Relaxed structures: P42/mnm MoO2(100) on R-3m Sb(0001)

7 cells of MoO2(100) on 6 of Sb(0001), with [012] along [10-10]; the film is strained by +4.8% and −0.1% in the plane and −2.6% along its normal. The learned potential PET-MAD placed the film on the substrate, for up to three pairs of terminations. DFT then relaxed up to 6 Å on each side of the interface, with the rest of the substrate held and the rest of the film rigid, and the same atoms of each slab alone.

The interface (35 Mo, 70 O and 48 Sb atoms), relaxed in r2SCAN+rVV10:
153
Lattice="0 7.4992 0 -12.989 0 0 0 0 40.96" pbc="T T F"
Sb -8.659 0.005 6.62
Sb -4.329 0.005 6.62
Sb 0.001 0.005 6.62
Sb -10.823 3.755 6.62
Sb -6.494 3.755 6.62
Sb -2.164 3.755 6.62
Sb -10.821 1.255 8.121
Sb -6.492 1.255 8.121
Sb -2.162 1.255 8.121
Sb -12.986 5.004 8.121
Sb -8.656 5.004 8.121
Sb -4.327 5.004 8.121
Sb -12.984 2.503 10.441
Sb -8.654 2.503 10.441
Sb -4.325 2.503 10.441
Sb -10.819 6.253 10.441
Sb -6.49 6.253 10.441
Sb -2.16 6.253 10.441
Sb -8.659 0 11.931
Sb -4.33 0 11.931
Sb 0 0 11.931
Sb -10.824 3.75 11.931
Sb -6.495 3.75 11.931
Sb -2.165 3.75 11.931
Sb -10.824 1.25 14.193
Sb -6.495 1.25 14.193
Sb -2.165 1.25 14.193
Sb -8.659 4.999 14.193
Sb -4.33 4.999 14.193
Sb 0 4.999 14.193
Sb -8.662 2.496 15.709
Sb -4.333 2.488 15.694
Sb 0.001 2.496 15.697
Sb -10.822 6.248 15.703
Sb -6.496 6.242 15.702
Sb -2.164 6.243 15.689
Sb -2.163 3.735 17.873
Sb -4.332 7.447 17.944
Sb -12.962 0.01 18.002
Sb -10.816 3.749 18.112
Sb -6.527 3.705 18.067
Sb -8.66 7.468 18.149
Sb -2.19 1.26 19.419
Sb -4.284 4.936 19.461
Sb -0.091 5.002 19.485
Sb -10.85 1.242 19.628
Sb -6.411 1.189 19.57
Sb -8.65 4.961 19.667
O -7.925 2.301 22.006
O -4.232 6.54 22.003
O -0.468 3.162 22.055
O -5.944 4.269 22.121
O -11.44 5.443 22.078
O -9.244 7.109 22.444
O -1.778 0.688 22.492
Mo -3.403 0.065 23.296
Mo -8.82 1.281 23.254
Mo -1.32 2.289 23.45
Mo -12.643 4.468 23.367
Mo -5.191 5.494 23.425
Mo -7.053 3.382 23.457
Mo -10.746 6.444 23.479
O -10.66 0.891 24.092
O -3.22 1.974 24.101
O -8.868 3.074 24.219
O -1.408 4.142 24.241
O -12.612 6.254 24.215
O -5.213 7.311 24.212
O -6.959 5.202 24.271
O -5.955 2.45 24.638
O -11.594 3.55 24.598
O -4.132 4.567 24.631
O -7.916 0.419 24.655
O -2.417 6.774 24.675
O -0.352 1.384 24.762
O -9.704 5.618 24.771
Mo -6.238 0.606 25.743
Mo -11.576 1.874 25.73
Mo -4.228 2.832 25.729
Mo -0.701 7.033 25.748
Mo -9.948 3.778 25.754
Mo -2.361 5.08 25.754
Mo -7.912 6.201 25.76
O -11.864 0.02 26.659
O -4.428 1.064 26.684
O -2.539 3.223 26.72
O -8.15 4.333 26.692
O -9.922 2.098 26.779
O -0.67 5.345 26.782
O -6.24 6.412 26.79
O -1.639 0.522 27.097
O -7.184 1.606 27.107
O -12.714 2.69 27.091
O -5.309 3.725 27.056
O -10.902 4.802 27.103
O -3.468 5.89 27.11
O -9.04 6.985 27.098
Mo -3.332 0.151 28.127
Mo -8.899 1.222 28.127
Mo -1.477 2.294 28.127
Mo -7.043 3.365 28.127
Mo -12.61 4.436 28.127
Mo -5.188 5.508 28.127
Mo -10.755 6.579 28.127
O -10.605 0.813 29.19
O -3.182 1.884 29.19
O -8.749 2.956 29.19
O -1.327 4.027 29.19
O -6.894 5.098 29.19
O -12.46 6.17 29.19
O -5.038 7.241 29.19
O -7.828 0.284 29.502
O -0.406 1.355 29.502
O -5.973 2.426 29.502
O -11.539 3.497 29.502
O -4.117 4.569 29.502
O -9.684 5.64 29.502
O -2.261 6.711 29.502
Mo -6.107 0.673 30.481
Mo -11.674 1.744 30.481
Mo -4.252 2.816 30.481
Mo -9.819 3.887 30.481
Mo -2.396 4.958 30.481
Mo -7.963 6.029 30.481
Mo -0.541 7.101 30.481
O -11.834 0.006 31.619
O -4.412 1.077 31.619
O -9.979 2.149 31.619
O -2.556 3.22 31.619
O -8.123 4.291 31.619
O -0.701 5.363 31.619
O -6.268 6.434 31.619
O -1.566 0.488 31.993
O -7.133 1.559 31.993
O -12.7 2.63 31.993
O -5.277 3.702 31.993
O -10.844 4.773 31.993
O -3.422 5.845 31.993
O -8.988 6.916 31.993
Mo -3.361 0.163 32.842
Mo -8.927 1.234 32.842
Mo -1.505 2.306 32.842
Mo -7.072 3.377 32.842
Mo -12.639 4.448 32.842
Mo -5.216 5.52 32.842
Mo -10.783 6.591 32.842
O -10.008 0.292 34.118
O -2.586 1.363 34.118
O -8.152 2.434 34.118
O -0.73 3.506 34.118
O -6.297 4.577 34.118
O -11.864 5.648 34.118
O -4.441 6.719 34.118

The strained slab of P42/mnm MoO2(100) alone (35 Mo and 70 O atoms), relaxed in r2SCAN+rVV10:
105
Lattice="0 7.4992 0 -12.989 0 0 0 0 25.6" pbc="T T F"
O -9.993 0.355 6.76
O -0.668 3.559 6.769
O -6.274 4.572 6.808
O -4.312 6.859 6.79
O -11.662 5.677 6.854
O -7.497 2.036 7.205
O -1.911 0.916 7.265
Mo -9.098 1.373 7.976
Mo -3.499 0.298 8.144
Mo -1.481 2.578 8.08
Mo -12.812 4.777 8.13
Mo -5.402 5.822 8.111
Mo -7.074 3.644 8.176
Mo -10.92 6.82 8.207
O -3.353 2.227 8.837
O -8.975 3.274 8.821
O -5.337 0.082 9.004
O -10.875 1.167 8.961
O -1.597 4.397 8.967
O -7.123 5.488 9.018
O -12.702 6.563 9.016
O -11.739 3.842 9.305
O -4.327 4.883 9.301
O -8.118 0.627 9.402
O -9.811 5.884 9.408
O -0.519 1.727 9.469
O -6.074 2.732 9.479
O -2.474 6.947 9.482
Mo -10.081 4.064 10.437
Mo -6.42 0.882 10.483
Mo -11.757 2.16 10.474
Mo -4.313 3.228 10.457
Mo -2.687 5.137 10.475
Mo -8.062 6.464 10.502
Mo -0.732 7.45 10.513
O -4.593 1.385 11.405
O -8.307 4.6 11.408
O -12 0.298 11.47
O -10.067 2.397 11.506
O -2.662 3.444 11.512
O -0.888 5.654 11.452
O -6.396 6.706 11.541
O -1.785 0.823 11.827
O -7.353 1.887 11.839
O -12.886 2.979 11.832
O -5.453 4.05 11.812
O -11.066 5.072 11.789
O -3.642 6.162 11.834
O -9.194 7.248 11.849
Mo -3.488 0.435 12.861
Mo -9.055 1.507 12.861
Mo -1.633 2.578 12.861
Mo -7.199 3.649 12.861
Mo -12.766 4.721 12.861
Mo -5.344 5.792 12.861
Mo -10.91 6.863 12.861
O -5.194 0.026 13.924
O -10.761 1.097 13.924
O -3.338 2.168 13.924
O -8.905 3.24 13.924
O -1.483 4.311 13.924
O -7.049 5.382 13.924
O -12.616 6.454 13.924
O -7.984 0.568 14.236
O -0.562 1.639 14.236
O -6.128 2.71 14.236
O -11.695 3.782 14.236
O -4.273 4.853 14.236
O -9.839 5.924 14.236
O -2.417 6.996 14.236
Mo -6.263 0.957 15.215
Mo -11.83 2.029 15.215
Mo -4.408 3.1 15.215
Mo -9.974 4.171 15.215
Mo -2.552 5.242 15.215
Mo -8.119 6.314 15.215
Mo -0.696 7.385 15.215
O -11.99 0.29 16.353
O -4.568 1.362 16.353
O -10.134 2.433 16.353
O -2.712 3.504 16.353
O -8.279 4.575 16.353
O -0.857 5.647 16.353
O -6.423 6.718 16.353
O -1.722 0.772 16.726
O -7.289 1.843 16.726
O -12.855 2.915 16.726
O -5.433 3.986 16.726
O -11 5.057 16.726
O -3.578 6.129 16.726
O -9.144 7.2 16.726
Mo -3.517 0.447 17.576
Mo -9.083 1.519 17.576
Mo -1.661 2.59 17.576
Mo -7.228 3.661 17.576
Mo -12.794 4.733 17.576
Mo -5.372 5.804 17.576
Mo -10.939 6.875 17.576
O -10.164 0.576 18.852
O -2.741 1.647 18.852
O -8.308 2.718 18.852
O -0.886 3.79 18.852
O -6.453 4.861 18.852
O -12.019 5.932 18.852
O -4.597 7.004 18.852
